Relaxed structures: amorphous SiO2/HfO2 with an oxide layer of 75% W and 25% Ga

Each slab has the added oxide between SiO2 below and HfO2 above. Learned potentials melted, quenched and relaxed it. DFT then relaxed only its middle, for up to 12 steps.

A slab (Ga2Hf24O117Si24W6), relaxed in r2SCAN:
173
Lattice="10.5 0 0 0 10.5 0 0 0 30" pbc="T T F"
O 3.78 10.468 5.019
O 1.109 0.936 5.098
O 9.047 0.356 5.308
O 6.567 9.819 5.278
O 8.426 7.992 5.436
Si 2.573 0.771 5.778
Si 8.095 9.594 5.81
Si 10.237 1.318 5.933
O 10.096 2.97 5.943
O 6.473 6.124 5.935
Si 5.128 10.182 5.943
O 3.135 2.263 6.117
O 8.878 5.301 6.182
Si 7.968 6.648 6.292
O 5.051 3.951 6.462
O 5.435 1.147 6.625
O 4.681 8.892 6.828
Si 4.541 2.48 6.913
Si 9.962 4.317 6.905
Si 5.628 5.337 7.085
O 0.673 5.413 7.184
O 2.347 10.496 7.214
O 8.275 9.634 7.423
O 10.433 0.871 7.487
O 2.32 7.533 7.603
O 4.578 6.407 7.693
Si 3.906 7.888 7.842
O 7.896 7.128 7.861
Si 0.96 6.769 8.078
O 10.276 7.886 8.066
Si 1.273 0.52 8.318
O 6.603 4.826 8.284
O 9.624 3.639 8.352
Si 8.754 8.41 8.374
O 4.354 2.448 8.52
O 1.806 1.896 8.932
O 2.603 4.281 9.258
O 3.831 8.434 9.35
Si 3.078 2.727 9.445
O 1.018 10.02 9.555
Si 6.818 5.396 9.788
O 1.651 6.567 9.809
Si 9.336 3.908 9.925
O 8.436 8.793 9.869
O 8.385 5.196 10.106
O 6.359 6.905 10.246
Si 1.743 4.945 10.45
Si 2.991 7.691 10.507
O 8.635 2.625 10.568
O 0.253 4.391 10.56
O 5.774 4.717 10.876
O 3.35 2.415 10.979
Si 1.04 9.765 11.182
O 3.931 6.708 11.271
O 2.261 8.729 11.429
Si 8.642 9.207 11.439
Si 5.472 6.236 11.505
O 8.208 0.259 11.604
O 10.234 8.989 11.623
O 2.524 4.759 11.823
Si 8.334 1.833 11.99
O 1.212 0.561 12.061
Si 3.087 3.284 12.349
O 7.983 8.244 12.504
O 7.006 2.394 12.701
O 9.704 2.101 12.796
O 5.903 6.481 12.986
O 1.769 2.768 13.078
O 4.482 3.32 13.096
Si 0.686 1.605 13.197
Si 5.796 2.618 13.809
Hf 6.995 7.729 14.143
O 5.619 9.097 14.136
O 5.355 1.194 14.396
O 2.99 10.053 14.616
O 0.587 1.058 14.702
O 6.262 3.737 14.88
W 4.538 10.134 15.312
O 8.465 1.74 15.436
O 2.79 2.877 15.434
O 7.055 6.17 15.476
O 8.08 8.963 15.566
W 9.984 1.533 16.181
W 6.183 4.854 16.431
O 4.617 8.758 16.549
O 4.337 0.845 16.782
O 10.325 3.063 16.859
O 4.927 5.96 17.05
W 3.106 2.565 17.074
O 5.054 3.214 17.11
W 8.157 9.362 17.319
O 9.627 0.146 17.362
O 6.883 0.144 17.514
O 1.909 1.274 17.607
O 2.189 7.802 17.617
O 7.36 4.429 17.658
O 9.872 8.031 17.701
O 2.534 4.056 17.884
O 7.383 7.874 17.882
Ga 5.62 1.585 17.95
Hf 4.186 7.69 18.221
W 0.803 7.854 18.719
O 4.003 1.872 19.189
O 0.803 6.011 19.213
O 0.719 9.661 19.232
O 6.531 2.282 19.379
O 5.564 8.529 19.357
O 3.575 6.124 19.515
O 3.339 9.408 19.455
O 8.375 9.644 19.582
Hf 2.222 0.642 19.701
O 8.943 2.432 19.716
O 6.239 5.876 19.687
O 8.681 5.964 19.675
Hf 2.188 4.54 19.84
O 1.488 2.597 19.905
Hf 7.537 4.186 19.881
Hf 7.332 7.572 20.006
Ga 7.684 0.905 20.132
O 0.586 7.822 20.725
O 6.028 0.478 21.022
Hf 4.932 2.242 21.037
Hf 10.331 2.538 21.14
Hf 4.826 5.956 21.148
Hf 10.038 6.028 21.105
Hf 4.654 9.271 21.088
Hf 9.983 9.581 21.075
O 0.765 0.636 21.229
O 6.033 3.961 21.227
O 0.759 4.451 21.309
O 3.508 4.182 21.394
O 3.473 0.692 21.497
O 8.77 0.724 21.634
O 8.755 4.231 21.564
O 3.533 7.649 21.648
O 6.069 7.671 21.562
O 8.755 7.776 21.568
O 4.65 2.444 23.228
O 9.897 2.444 23.223
O 4.649 5.946 23.229
O 9.9 5.94 23.221
O 4.652 9.441 23.227
O 9.899 9.441 23.223
O 2.124 2.447 23.425
O 7.37 2.445 23.416
O 2.123 5.948 23.423
O 7.372 5.948 23.416
O 2.122 9.449 23.424
O 7.374 9.445 23.417
Hf 3.238 0.697 23.716
Hf 8.487 0.697 23.704
Hf 3.239 4.199 23.713
Hf 8.487 4.196 23.702
Hf 3.236 7.699 23.715
Hf 8.488 7.696 23.703
Hf 0.651 2.446 24.809
Hf 5.904 2.444 24.81
Hf 0.65 5.944 24.809
Hf 5.906 5.946 24.81
Hf 0.649 9.445 24.81
Hf 5.906 9.443 24.81
O 1.798 0.697 25.24
O 4.612 0.695 25.185
O 7.053 0.695 25.232
O 9.858 0.696 25.178
O 1.799 4.196 25.237
O 4.611 4.199 25.186
O 7.051 4.196 25.229
O 9.857 4.197 25.177
O 1.796 7.696 25.238
O 4.61 7.701 25.185
O 7.054 7.694 25.233
O 9.857 7.696 25.178

A slab (Ga2Hf24O117Si24W6), relaxed in r2SCAN:
173
Lattice="10.5 0 0 0 10.5 0 0 0 30" pbc="T T F"
O 0.8 4.905 5.181
O 2.121 7.28 5.165
O 0.813 2.128 5.527
O 10.127 7.461 5.536
O 3.674 9.359 5.47
O 4.831 1.484 5.575
O 3.021 3.514 5.642
Si 0.868 6.426 5.749
O 6.137 9.443 5.806
Si 1.425 3.586 5.929
O 0.05 10.174 5.939
Si 4.831 10.38 6.049
Si 3.241 7.932 6.137
Si 4.372 2.923 6.33
O 5.405 4.219 6.315
O 4.287 6.705 6.321
Si 9.913 8.779 6.49
O 6.742 6.724 6.558
Si 0.687 0.964 6.676
O 8.355 8.876 6.72
Si 6.857 8.357 6.801
Si 5.452 5.758 6.928
O 2.126 0.716 7.419
O 1.055 6.288 7.367
O 1.073 3.748 7.505
O 4.603 10.493 7.641
O 2.691 8.242 7.654
O 10.264 1.556 7.9
O 4.023 2.496 7.873
O 0.096 8.623 7.952
Si 3.498 0.993 8.271
Si 1.317 7.613 8.257
O 6.269 8.581 8.287
O 5.309 5.519 8.535
Si 0.381 2.865 8.659
O 9.712 3.812 9.28
O 7.009 3.839 9.632
Si 6.91 9.092 9.71
O 1.665 7.335 9.784
O 7.61 0.024 9.93
O 3.24 0.787 9.858
O 1.185 2.218 9.904
Si 5.888 4.979 9.908
O 8.15 8.059 10.111
Si 8.476 3.556 10.299
O 1.14 9.86 10.363
Si 1.757 0.845 10.558
O 8.541 2.043 10.734
O 6.637 6.167 10.713
O 5.627 9.152 10.759
O 4.753 4.541 11.002
Si 1.387 8.359 11.008
Si 8.231 0.592 11.456
Si 8.99 8.169 11.498
O 8.611 4.626 11.562
O 0.022 7.7 11.583
O 9.097 9.72 11.87
Si 7.526 5.768 12.005
O 1.873 4.655 12.11
O 2.524 8.441 12.106
Si 5.538 9.996 12.143
O 1.471 1.112 12.167
O 4.447 0.77 12.28
O 6.883 0.358 12.372
Si 4.874 4.827 12.609
O 8.239 7.118 12.553
O 9.196 1.352 12.861
O 6.444 5.094 13.04
Si 0.21 1.281 13.191
O 3.967 6.019 13.217
O 4.391 3.373 13.25
Ga 3.717 7.844 13.342
O 5.158 8.967 13.327
Si 4.466 1.793 13.509
W 1.388 4.464 13.705
O 0.569 2.865 13.806
O 0.341 5.872 14.19
O 0.514 0.183 14.41
O 5.893 1.568 14.406
O 3.357 1.327 14.591
O 2.855 8.474 14.91
O 2.656 4.4 15.086
Hf 2.311 10.278 15.147
O 7.969 10.461 15.494
W 6.802 1.224 15.891
O 9.963 1.91 15.981
Hf 10.352 6.557 16.02
O 7.462 2.939 16.099
O 10.117 8.498 16.139
O 9.718 4.551 16.334
Hf 9.877 10.37 16.571
O 4.528 3.183 16.845
O 1.408 0.248 16.905
O 5.462 0.615 16.923
W 3.102 4.118 16.885
O 4.405 5.774 17.016
W 9.147 3.042 17.054
O 1.414 6.065 17.051
O 8.449 6.53 17.233
O 1.958 2.88 17.344
O 5.719 8.082 17.645
O 8.206 1.203 17.671
W 4.967 6.761 18.394
O 10.225 2.473 18.52
O 8.1 4.116 18.529
O 10.248 10.23 18.7
O 2.943 4.774 18.771
O 3.195 7.4 18.778
O 3.166 10.091 18.762
Hf 4.914 0.689 18.9
Hf 1.548 1.036 18.884
W 8.617 6.114 18.926
O 10.175 7.413 18.859
O 10.224 5.093 19.017
O 6.689 10.107 19.034
O 6.524 5.827 19.081
Hf 1.457 6.287 19.119
O 3.462 2 19.386
Ga 7.906 1.022 19.512
O 6.174 2.151 19.526
O 8.182 7.598 20.091
Hf 10.067 3.518 20.346
Hf 6.76 3.902 20.253
O 5.003 7.639 20.309
Hf 3.155 8.843 20.343
Hf 10.209 8.97 20.261
Hf 3.028 3.633 20.426
O 1.268 2.462 20.452
Hf 6.626 8.819 20.479
O 8.421 2.422 20.634
O 1.431 7.77 20.562
O 1.416 10.274 20.706
O 4.883 4.549 20.795
O 1.474 5.021 20.835
O 8.452 5.061 20.839
O 4.856 10.197 20.829
O 8.467 10.152 20.839
O 3.171 3.808 22.471
O 6.668 3.81 22.473
O 10.169 3.805 22.475
O 3.17 9.056 22.487
O 6.668 9.058 22.487
O 10.169 9.054 22.485
O 3.17 1.083 22.674
O 6.673 1.083 22.676
O 10.17 1.077 22.679
O 3.169 6.335 22.672
O 6.675 6.335 22.676
O 10.172 6.332 22.672
Hf 1.42 5.22 22.957
Hf 4.921 5.223 22.957
Hf 8.422 5.22 22.96
Hf 1.422 10.468 22.97
Hf 4.92 10.47 22.97
Hf 8.419 10.468 22.972
Hf 3.171 2.559 24.056
Hf 6.671 2.558 24.057
Hf 10.171 2.554 24.059
Hf 3.171 7.801 24.066
Hf 6.672 7.803 24.068
Hf 10.172 7.801 24.066
O 1.423 3.849 24.427
O 8.417 3.847 24.429
O 4.917 3.85 24.427
O 1.421 9.096 24.442
O 4.919 9.096 24.442
O 8.416 9.095 24.443
O 1.421 1.41 24.488
O 4.921 1.411 24.487
O 8.421 1.409 24.492
O 1.42 6.654 24.488
O 4.921 6.655 24.486
O 8.426 6.654 24.49

A slab (Ga2Hf24O117Si24W6), relaxed in r2SCAN:
173
Lattice="10.5 0 0 0 10.5 0 0 0 30" pbc="T T F"
O 8.537 1.519 5.191
O 7.627 9.33 5.228
O 7.318 6.586 5.293
O 9.685 7.836 5.423
O 0.241 3.421 5.534
O 8.149 4.062 5.466
O 1.026 5.926 5.697
O 5.529 4.662 5.838
Si 7.677 0.293 5.922
Si 9.214 2.897 5.85
Si 8.112 7.9 5.858
Si 7.079 5.138 6.028
O 2.837 4.144 6.085
Si 1.261 4.443 6.335
Si 0.442 7.311 6.276
O 6.146 0.677 6.355
O 1.574 8.473 6.542
Si 4.309 4.074 6.764
O 4.557 2.524 7.076
O 8.451 0.153 7.34
O 9.367 2.627 7.448
O 7.882 7.853 7.478
O 7.405 5.312 7.619
Si 5.653 1.527 7.675
O 10.353 6.924 7.727
O 3.285 7.091 7.84
Si 2.449 8.462 7.925
O 0.984 4.418 7.955
Si 8.473 1.536 8.208
O 4.376 4.827 8.198
O 7.002 2.208 8.278
O 3.362 9.729 8.273
Si 7.291 6.694 8.468
O 5.745 7.101 8.616
Si 4.351 6.326 8.774
O 5.266 0.596 8.897
Si 10.48 7.714 9.173
O 1.456 8.344 9.205
O 9.479 8.967 9.486
O 9.172 1.094 9.581
Si 0.968 4.09 9.568
Si 4.117 10.255 9.594
O 1.671 2.655 9.826
O 7.805 6.686 9.962
O 9.994 3.877 10.272
Si 8.84 10.172 10.294
O 3.134 0.667 10.425
O 1.78 5.256 10.384
O 4.135 6.159 10.361
O 10.259 6.714 10.409
O 4.602 9.073 10.586
O 7.228 10.209 10.577
Si 2.194 1.762 11.072
O 5.521 1.677 11.232
Si 8.832 6.629 11.2
Si 2.829 6.081 11.313
Si 9.235 3.793 11.717
O 8.13 2.594 11.843
O 2.764 7.646 11.84
O 9.21 10.483 11.849
O 1.1 0.845 11.854
W 7 1.086 11.876
O 8.568 5.234 11.954
Si 4.136 8.529 12.046
O 2.867 2.743 12.149
O 8.784 7.835 12.242
O 3.001 5.293 12.733
Si 0.015 0.171 12.805
O 5.506 4.046 12.849
O 5.355 7.707 12.771
O 10.286 3.584 12.955
O 3.922 9.793 13.054
W 3.894 3.767 13.406
O 0.258 9.196 13.422
O 6.564 0.466 13.462
O 10.049 1.169 13.965
O 4.309 1.881 14.027
W 9.441 7.978 14.12
O 10.219 6.483 14.247
Si 10.322 2.742 14.334
Si 5.972 7.699 14.274
O 7.572 7.777 14.419
W 4.243 0.242 14.672
O 2.553 0.12 15.144
O 1.235 2.952 15.103
O 5.482 6.42 15.103
O 5.388 9.016 15.115
O 3.848 4.23 15.186
O 9.326 2.99 15.62
O 6.51 3.384 15.639
O 9.629 8.64 15.817
Hf 5.478 4.895 16.321
O 4.952 0.616 16.374
O 7.797 0.438 16.806
O 0.124 0.643 16.826
Hf 7.696 2.413 16.868
Hf 0.614 2.572 16.982
Ga 1.914 10.428 17
Hf 5.681 9.174 17.242
O 3.413 9.274 17.174
O 7.174 5.59 17.308
O 2.496 1.665 17.51
O 7.531 8.252 17.58
Hf 9.19 9.716 17.557
O 4.056 5.042 17.797
O 9.362 2.812 18.12
O 6.179 2.845 18.309
Ga 2.861 8.033 18.341
O 1.865 6.456 18.392
O 4.856 7.63 18.355
O 1.048 9.461 18.446
Hf 4.275 1.449 18.646
O 1.149 3.851 18.587
W 8 6.531 18.649
O 5.761 10.48 18.73
O 9.714 7.034 18.863
W 2.769 4.665 19.005
O 8.577 10.112 19.434
O 3.636 3.179 19.534
O 8.149 4.809 19.608
O 3.134 0.415 19.817
O 6.999 7.166 19.899
Hf 9.757 3.372 20.047
O 2.897 8.073 20.201
Hf 6.521 3.532 20.253
Hf 1.008 6.964 20.298
Hf 4.887 7.202 20.348
Hf 1.322 10.457 20.331
Hf 6.937 0.143 20.398
O 8.104 2.263 20.477
O 2.893 5.57 20.522
O 0.334 1.705 20.636
O 5.557 1.73 20.698
O 0.113 5.204 20.791
O 5.488 5.248 20.766
O 0.319 8.756 20.892
O 5.606 8.973 20.879
O 1.525 0.035 22.484
O 6.77 0.044 22.461
O 1.525 3.528 22.483
O 6.773 3.533 22.462
O 1.524 7.033 22.486
O 6.771 7.037 22.465
O 4.241 0.036 22.664
O 9.497 0.033 22.668
O 4.244 3.535 22.666
O 9.498 3.53 22.67
O 4.241 7.037 22.663
O 9.498 7.034 22.673
Hf 5.361 1.786 22.945
Hf 5.359 5.287 22.946
Hf 5.358 8.788 22.944
Hf 0.116 1.782 22.965
Hf 0.113 5.282 22.968
Hf 0.114 8.784 22.967
Hf 8.021 0.035 24.05
Hf 2.78 0.034 24.066
Hf 2.78 3.533 24.065
Hf 8.021 3.531 24.051
Hf 2.78 7.034 24.065
Hf 8.021 7.035 24.052
O 1.484 1.786 24.442
O 6.728 1.791 24.422
O 1.483 5.284 24.442
O 6.728 5.288 24.419
O 1.484 8.786 24.442
O 6.728 8.793 24.415
O 3.929 1.783 24.482
O 9.171 1.781 24.484
O 3.927 5.286 24.48
O 9.167 5.281 24.483
O 3.928 8.784 24.481
O 9.168 8.785 24.485

A slab (Ga2Hf24O117Si24W6), relaxed in r2SCAN:
173
Lattice="10.5 0 0 0 10.5 0 0 0 30" pbc="T T F"
O 0.289 7.352 5.138
O 8.168 8.371 5.136
O 7.539 0.433 5.296
O 8.546 5.795 5.346
O 2.95 8.216 5.343
O 5.524 9.154 5.268
O 7.878 3.098 5.672
Si 9.219 7.242 5.671
Si 7.068 9.426 5.738
O 3.415 0.221 5.998
O 10.325 4.081 6.043
Si 4.06 9.236 5.997
O 9.895 1.526 6.065
Si 1.636 7.568 6.064
Si 8.265 1.59 6.173
O 1.94 2.366 6.191
Si 8.732 4.411 6.164
Si 0.412 2.685 6.608
O 2.099 6.208 6.837
Si 2.875 1.327 7.042
O 9.375 7.399 7.288
O 1.203 8.597 7.254
O 7.112 9.356 7.37
O 4.313 8.902 7.548
O 4.19 2.051 7.688
O 8.316 4.594 7.708
O 7.849 1.303 7.752
O 9.588 9.929 8.002
Si 10.303 8.498 8.051
O 1.874 0.763 8.232
O 0.317 2.795 8.236
O 5.764 4.244 8.237
O 3.12 4.274 8.262
Si 2.657 5.803 8.311
Si 8.041 10.284 8.337
Si 4.426 3.384 8.59
O 3.954 6.67 8.767
Si 7.211 4.521 8.859
Si 4.127 8.272 8.998
Si 1.035 1.779 9.286
O 1.452 5.904 9.351
O 10.429 7.998 9.597
O 7.142 5.901 9.712
O 2.816 8.849 9.762
O 7.536 3.365 9.941
O 7.784 9.957 9.884
O 5.366 8.675 9.968
O 4.561 2.938 10.105
O 0.084 0.943 10.288
O 1.849 2.78 10.306
Si 0.647 6.786 10.415
O 4.916 0.576 11.112
O 10.146 5.73 11.13
Si 7.265 6.268 11.271
Si 8.021 9.227 11.33
O 8.148 7.597 11.374
Si 2.477 8.779 11.368
Si 5.215 9.51 11.378
Si 4.758 2.12 11.471
Si 7.506 3.295 11.546
O 1.641 7.398 11.544
O 3.224 4.826 11.622
Si 2.361 3.422 11.694
Si 0.163 0.287 11.803
O 1.566 9.999 11.794
O 8.633 2.325 12.032
O 5.825 6.423 11.996
O 9.362 9.812 11.97
O 6.065 2.834 12.121
O 7.936 4.902 12.058
O 3.925 8.852 12.113
O 6.635 9.481 12.144
O 3.409 2.363 12.35
O 1.105 3.907 12.623
W 10.079 4.922 12.881
W 4.356 5.627 12.911
O 0.254 1.217 13.105
Ga 9.247 1.976 13.727
O 10.45 6.247 13.843
O 3.449 6.709 13.846
O 4.885 4.454 14.021
O 9.365 3.816 14.109
O 2.487 9.053 14.813
O 8.194 1.319 15.018
O 6.149 8.526 15.23
O 3.734 0.504 16.428
W 2.978 9.336 16.415
O 1.485 2.98 16.602
O 5.994 5.962 16.592
O 8.18 7.542 16.66
W 6.318 7.723 16.729
W 8.216 1.397 16.867
O 6.543 2.836 16.887
O 4.196 8.129 16.918
O 9.259 2.956 16.969
O 9.516 0.223 17.191
O 6.666 0.299 17.177
Hf 4.966 1.726 17.442
O 1.47 9.247 17.444
O 0.093 5.284 17.483
Ga 9.192 6.456 17.674
W 0.428 3.489 17.829
O 4.356 3.546 18.137
Hf 6.278 4.495 18.125
O 8.131 5.167 18.502
O 6.284 8.496 18.499
O 7.938 1.631 18.818
Hf 0.521 10.401 18.834
O 10.491 1.935 18.904
O 5.197 5.992 19.145
O 2.223 0.788 19.177
O 5.284 1.012 19.248
O 1.699 3.749 19.242
O 2.167 6.521 19.218
O 9.131 7.307 19.327
Hf 6.973 10.306 19.356
Hf 3.417 5.026 19.521
O 9.054 10.187 19.823
O 6.485 3.685 19.985
Hf 8.834 5.457 20.449
O 3.959 8.651 20.407
O 0.682 8.998 20.374
O 9.616 3.713 20.495
Hf 9.028 1.873 20.57
Hf 5.538 7.476 20.574
Hf 2.082 2.097 20.66
Hf 2.259 7.732 20.719
Hf 5.328 2.338 20.846
O 7.134 8.847 20.842
O 3.653 3.53 20.854
Hf 9.236 8.434 20.924
O 7.125 1.117 21.204
O 0.298 1.13 21.27
O 3.683 1.087 21.335
O 3.73 6.226 21.264
O 7.198 6.202 21.271
O 10.433 6.468 21.279
O 1.944 2.29 22.888
O 5.44 2.287 22.887
O 8.943 2.285 22.887
O 1.936 7.539 22.883
O 5.443 7.536 22.885
O 8.945 7.536 22.885
O 1.942 5.012 23.078
O 5.443 5.011 23.078
O 8.943 5.007 23.074
O 1.943 10.264 23.079
O 5.442 10.26 23.077
O 8.943 10.26 23.076
Hf 0.194 0.88 23.37
Hf 3.693 0.881 23.371
Hf 7.193 0.878 23.369
Hf 0.192 6.13 23.367
Hf 3.692 6.128 23.366
Hf 7.194 6.127 23.367
Hf 1.942 3.545 24.471
Hf 5.442 3.543 24.47
Hf 8.943 3.543 24.469
Hf 1.941 8.793 24.467
Hf 5.442 8.793 24.466
Hf 8.943 8.792 24.468
O 0.193 2.252 24.842
O 3.693 2.253 24.843
O 7.192 2.251 24.839
O 0.192 7.501 24.841
O 3.688 7.503 24.834
O 7.194 7.501 24.837
O 0.19 4.694 24.896
O 3.692 4.695 24.896
O 7.194 4.694 24.897
O 0.191 9.944 24.897
O 3.693 9.943 24.896
O 7.192 9.942 24.896

A slab (Ga2Hf24O117Si24W6), relaxed in r2SCAN:
173
Lattice="10.5 0 0 0 10.5 0 0 0 30" pbc="T T F"
O 8.62 4.161 5.122
O 5.714 4.137 5.314
O 0.747 5.16 5.279
O 2.702 7.331 5.407
O 5.277 7.773 5.593
O 3.892 2.138 5.741
O 7.341 6.293 5.731
Si 7.195 4.681 5.792
Si 10.064 4.243 5.941
O 3.81 9.864 5.919
O 3.202 4.806 6.03
Si 2.022 5.938 5.996
Si 4.367 3.67 6.164
Si 3.845 8.242 6.161
O 0.061 2.708 6.29
Si 6.628 7.547 6.447
O 7.486 8.92 6.379
O 9.301 0.423 6.56
Si 3.911 0.792 6.699
Si 8.727 9.537 7.211
O 7.202 4.192 7.33
O 9.757 8.275 7.293
Si 9.943 1.676 7.414
O 9.688 4.899 7.392
O 1.394 6.51 7.379
O 2.667 0.768 7.71
O 5.21 1.019 7.695
O 4.679 3.568 7.754
O 3.847 7.892 7.765
O 6.277 7.185 8.014
Si 0.535 7.675 8.099
Si 8.517 4.153 8.249
O 1.433 8.998 8.343
O 8.979 2.593 8.366
O 0.371 0.977 8.546
Si 1.675 0.043 8.747
Si 5.148 2.332 8.682
O 8.257 10.079 8.661
Si 4.896 7.31 8.872
O 10.245 7.152 9.408
O 8.095 5.014 9.503
O 4.282 5.949 9.545
O 6.483 2.65 9.553
O 4.088 1.985 9.846
O 5.103 8.348 10.056
O 2.315 0.133 10.226
Si 8.498 10.211 10.304
O 1.801 6.359 10.446
O 8.281 1.247 10.81
Si 3.253 5.759 10.79
Si 0.245 6.527 10.805
Si 3.56 0.913 10.928
Si 7.174 2.378 10.981
O 7.268 9.441 10.989
O 9.959 9.829 11.002
Si 8.412 5.113 11.064
O 3.002 4.203 11.163
O 10.027 5.128 11.166
Si 5.716 9.12 11.332
O 4.738 10.428 11.437
O 7.912 3.677 11.647
O 7.67 6.337 11.718
O 3.768 6.715 12.007
O 10.222 7.506 11.982
O 2.968 1.773 12.178
O 6.096 2.198 12.231
O 1.893 8.736 12.187
Si 0.255 9.008 12.214
Si 2.51 3.3 12.436
O 5.754 8.317 12.716
O 0.945 3.379 12.921
Si 2.669 7.492 12.941
Ga 6.644 6.809 13.106
O 1.651 6.279 13.319
O 6.025 5.054 13.546
W 6.451 3.316 13.72
O 3.181 4.079 13.714
O -0.001 9.599 13.708
Ga 10.001 3.1 14.118
O 8.145 3.093 14.242
O 3.374 8.085 14.274
W 1.675 4.853 14.656
O 10.182 1.448 14.827
O 10.333 4.8 14.764
O 7.455 7.149 14.762
O 5.503 2.691 14.982
W 0.493 10.414 15.396
O 1.734 3.351 15.74
O 2.259 6.057 15.791
O 1.995 0.732 15.877
O 4.938 7.054 15.885
O 1.409 8.623 15.853
W 3.077 7.983 16.147
W 6.639 7.044 16.363
O 3.682 9.455 16.894
O 10.131 10.15 16.895
O 7.106 5.449 17.035
O 7.003 8.552 17.238
Hf 2.472 2.312 17.326
O 3.353 4.222 17.532
O 3.269 7.03 17.762
O 4.119 1.634 18.369
O 1.674 0.802 18.631
O 1.208 3.197 18.644
O 5.436 6.483 18.628
W 3.75 5.46 18.749
O 8.709 0.743 18.807
O 8.71 3.558 18.926
O 8.907 6.039 18.905
O 8.887 8.746 18.954
O 1.682 8.814 18.973
Hf 7.193 9.894 18.992
O 1.825 5.701 19.136
O 5.225 9.271 19.085
Hf 3.364 10.098 19.124
Hf 10.453 10.089 19.146
O 5.187 4.151 19.179
Hf 7.122 4.952 19.17
Hf 10.469 4.767 19.319
O 6.623 1.123 20.057
Hf 4.958 2.373 20.249
Hf 8.543 2.137 20.315
Hf 1.659 2.156 20.426
Hf 1.761 7.4 20.436
Hf 8.847 7.403 20.443
Hf 5.311 7.662 20.395
O 3.702 6.304 20.507
O 10.428 1.03 20.587
O 7.002 6.366 20.608
O 3.397 0.948 20.663
O 3.262 3.534 20.77
O 6.983 3.552 20.821
O 0.045 6.273 20.752
O 3.451 8.773 20.832
O 7.083 8.889 20.793
O 10.481 3.562 20.892
O 0.014 8.812 20.869
O 1.703 2.423 22.503
O 5.201 2.428 22.501
O 8.71 2.422 22.503
O 1.706 7.672 22.511
O 5.205 7.676 22.508
O 8.714 7.671 22.512
O 1.704 4.95 22.704
O 5.206 4.954 22.696
O 8.707 4.951 22.7
O 1.702 10.2 22.706
O 5.203 10.202 22.7
O 8.706 10.198 22.705
Hf 3.455 3.84 22.984
Hf 6.955 3.841 22.984
Hf 10.456 3.837 22.989
Hf 3.452 9.088 22.993
Hf 6.954 9.089 22.992
Hf 10.455 9.086 22.997
Hf 1.703 1.177 24.091
Hf 5.202 1.178 24.085
Hf 8.704 1.175 24.089
Hf 1.706 6.423 24.095
Hf 5.207 6.424 24.09
Hf 8.709 6.422 24.094
O 3.454 0.032 24.515
O 6.952 0.031 24.513
O 10.452 0.029 24.519
O 3.452 2.473 24.459
O 6.952 2.471 24.455
O 10.453 2.471 24.464
O 3.459 5.277 24.512
O 6.956 5.278 24.512
O 10.455 5.276 24.517
O 3.454 7.72 24.467
O 6.957 7.72 24.464
O 10.459 7.718 24.474
